Relaxed surfaces of CdZn3O4 (Pmn21)

Miller indices refer to the conventional cell with roughly a = 6.7 Å, b = 5.8 Å, c = 5.4 Å. A slab's termination, or an adsorbate's site, needn't be the most stable one. Unless it was free, the lattice is the bulk crystal's, which may come from another functional.

A (010) slab (4 Cd, 16 O and 12 Zn atoms), relaxed in r2SCAN:
32
Lattice="5.3384 0 0 0 6.6561 0 0 0 24.0707" pbc="T T F"
O 0.435 3.328 7.208
O 0.692 0 7.403
Cd 2.52 3.328 7.427
Zn 2.498 0 7.753
Zn 0.026 1.668 8.1
Zn 0.026 4.988 8.1
O 3.404 1.574 8.306
O 3.404 5.082 8.306
O 0.752 1.786 10.011
O 0.752 4.871 10.011
Zn 2.703 1.677 10.188
Zn 2.703 4.979 10.188
Cd 0.048 0 11.016
Zn 0.049 3.328 10.975
O 3.41 3.328 10.958
O 3.163 0 11.141
O 0.494 3.328 12.93
O 0.741 0 13.113
Zn 2.718 0 13.096
Cd 2.717 3.328 13.055
Zn 0.034 1.651 13.883
Zn 0.034 5.005 13.883
O 3.421 1.543 14.06
O 3.421 5.114 14.06
O 0.735 1.754 15.764
O 0.735 4.902 15.764
Zn 2.695 1.66 15.971
Zn 2.695 4.996 15.971
Zn 5.167 3.328 16.318
Cd 5.189 0 16.644
O 3.361 3.328 16.667
O 3.104 0 16.862

A (010) slab (4 Cd, 16 O and 12 Zn atoms), relaxed in r2SCAN:
32
Lattice="5.3384 0 0 0 6.6561 0 0 0 24.1162" pbc="T T F"
O 0.723 1.769 7.218
O 0.723 4.887 7.218
Zn 2.522 1.694 7.596
Zn 2.522 4.962 7.596
Cd 0.01 0 8.134
Zn 0.029 3.328 8.055
O 3.396 3.328 8.077
O 3.152 0 8.289
O 0.479 3.328 10.074
Cd 2.685 3.328 10.226
O 0.723 0 10.289
Zn 2.678 0 10.268
Zn 0.05 1.673 11.067
Zn 0.05 4.983 11.067
O 3.421 1.541 11.195
O 3.421 5.115 11.195
O 0.752 1.787 12.921
O 0.752 4.869 12.921
Zn 2.719 1.655 13.049
Zn 2.719 5.001 13.049
Zn 0.009 3.328 13.848
O 3.392 3.328 13.827
Cd 0.016 0 13.891
O 3.148 0 14.042
O 0.482 3.328 15.827
O 0.727 0 16.04
Cd 2.679 3.328 15.982
Zn 2.698 0 16.061
Zn 5.191 1.634 16.52
Zn 5.191 5.022 16.52
O 3.392 1.559 16.898
O 3.392 5.097 16.898

A (100) slab (4 Cd, 16 O and 12 Zn atoms), relaxed in r2SCAN with the first 16 atoms held:
32
Lattice="5.3384 0 0 0 5.7578 0 0 0 26.1443" pbc="T T F"
O 3.383 1.989 10.518
Zn 0.012 1.936 10.644
Zn 2.681 3.822 10.625
O 0.714 3.769 10.75
O 0.453 0.912 12.298
Cd 2.678 0.941 12.298
O 3.368 4.62 12.298
Zn 0.002 4.736 12.298
O 0.714 3.769 13.846
Zn 0.012 1.936 13.953
Zn 2.681 3.822 13.972
O 3.383 1.989 14.078
Zn 2.672 1.022 15.626
O 0.699 1.138 15.626
Cd 0.009 4.817 15.626
O 3.122 4.845 15.626
O 0.755 3.815 7.168
O 3.42 1.942 7.387
Zn 5.25 2.196 7.554
Zn 2.556 3.594 7.571
Zn 2.711 0.991 8.92
Cd 0.038 4.86 8.927
O 0.74 1.157 8.978
O 3.158 4.827 8.975
O 3.377 1.981 17.199
Zn 0.008 1.942 17.323
Zn 2.691 3.816 17.312
O 0.723 3.766 17.433
Zn 5.2 4.926 18.693
Cd 2.592 0.839 18.881
O 0.479 0.928 18.916
O 3.374 4.627 18.934

A (110) slab (6 Cd, 24 O and 18 Zn atoms), relaxed in r2SCAN with the first 16 atoms held:
48
Lattice="5.3384 0 0 0 8.8009 0 0 0 26.7349" pbc="T T F"
Zn 0.012 2.532 11.545
O 3.383 2.472 11.667
Zn 2.672 0.668 11.948
O 0.699 0.744 12.036
O 3.368 5.54 12.492
Zn 0.002 5.616 12.58
O 0.714 3.812 12.861
Zn 2.681 3.752 12.984
Zn 0.012 0.001 13.735
O 3.383 0.131 13.692
O 0.453 6.881 14.043
Cd 2.678 6.899 14.064
Cd 0.009 3.151 14.818
O 3.122 3.17 14.84
Zn 2.681 1.249 15.148
O 0.714 1.119 15.19
O 3.387 7.552 7.248
Zn 5.209 7.345 7.498
O 0.713 5.682 7.676
Zn 2.535 6 7.824
O 3.367 1.798 8.187
O 0.711 0.029 8.45
Zn 2.687 0.053 8.506
Zn 5.191 1.729 8.496
Zn 0.011 4.986 9.347
O 3.394 5.192 9.352
O 0.473 3.095 9.7
Cd 2.685 3.154 9.678
Cd 0.001 8.168 10.49
O 3.114 8.216 10.457
O 0.709 6.138 10.822
Zn 2.679 6.311 10.821
Zn 0.01 6.29 15.899
O 3.374 6.235 16.025
Zn 2.66 4.431 16.289
O 0.69 4.51 16.41
O 3.366 0.538 16.854
Zn 0.003 0.605 16.958
O 0.689 7.586 17.226
Zn 2.656 7.567 17.314
O 3.373 3.895 18.1
Zn 0.017 3.738 18.186
O 0.448 1.864 18.346
Cd 2.56 1.907 18.31
Cd 5.213 6.786 19.089
O 3.116 7.035 19.138
Zn 2.496 5.255 19.156
O 0.714 4.908 19.566

A (120) slab (8 Cd, 32 O and 24 Zn atoms), relaxed in r2SCAN:
64
Lattice="5.3384 0 0 0 14.504 0 0 0 24.3953" pbc="T T F"
O 0.721 12.599 7.263
O 3.407 0.01 7.445
Zn 2.538 12.868 7.497
Zn 5.234 14.241 7.629
O 0.728 3.798 7.758
Zn 2.55 4.025 8.089
Cd 5.269 5.721 8.1
O 3.153 5.815 8.1
O 0.468 9.482 8.446
Cd 2.572 9.593 8.611
Zn 0.035 11.357 8.601
O 3.402 11.581 8.662
Zn 2.689 0.838 9.044
O 0.719 0.86 8.983
Zn 0.021 2.686 9.16
O 3.387 2.664 9.161
Zn 2.689 6.544 9.848
O 0.718 6.579 9.944
Zn 0.032 8.434 10.011
O 3.406 8.342 10.146
O 0.729 12.09 10.379
Zn 2.698 12.245 10.427
Cd 0.031 14.139 10.685
O 3.136 14.173 10.668
O 0.476 3.406 11.008
Cd 2.698 3.441 11.118
Zn 0.037 5.328 11.325
O 3.409 5.49 11.352
O 0.748 9.26 11.669
Zn 2.709 9.153 11.807
O 3.397 11.016 11.801
Zn 0.039 11.069 11.907
Zn 2.708 0.381 12.488
O 0.727 0.434 12.595
Zn 0.04 2.296 12.589
O 3.417 2.189 12.726
O 0.74 5.959 13.043
Zn 2.706 6.121 13.071
Cd 0.029 8.009 13.278
O 3.145 8.044 13.388
O 0.467 11.781 13.727
Cd 2.701 11.815 13.71
Zn 0.029 13.708 13.968
O 3.398 13.864 14.016
O 0.737 3.108 14.249
Zn 2.701 3.016 14.385
Zn 0.019 4.906 14.547
O 3.387 4.871 14.451
O 0.718 8.786 15.235
Zn 2.69 8.763 15.235
Zn 0.019 10.612 15.352
O 3.388 10.59 15.413
O 0.733 14.372 15.733
Zn 2.704 0.093 15.794
Cd 5.241 1.857 15.784
O 3.137 1.968 15.949
O 0.483 5.635 16.296
Cd 2.6 5.729 16.296
Zn 5.219 7.425 16.307
O 3.397 7.651 16.637
Zn 2.565 11.712 16.766
Zn 5.207 13.085 16.898
O 0.737 11.439 16.95
O 3.39 13.354 17.133
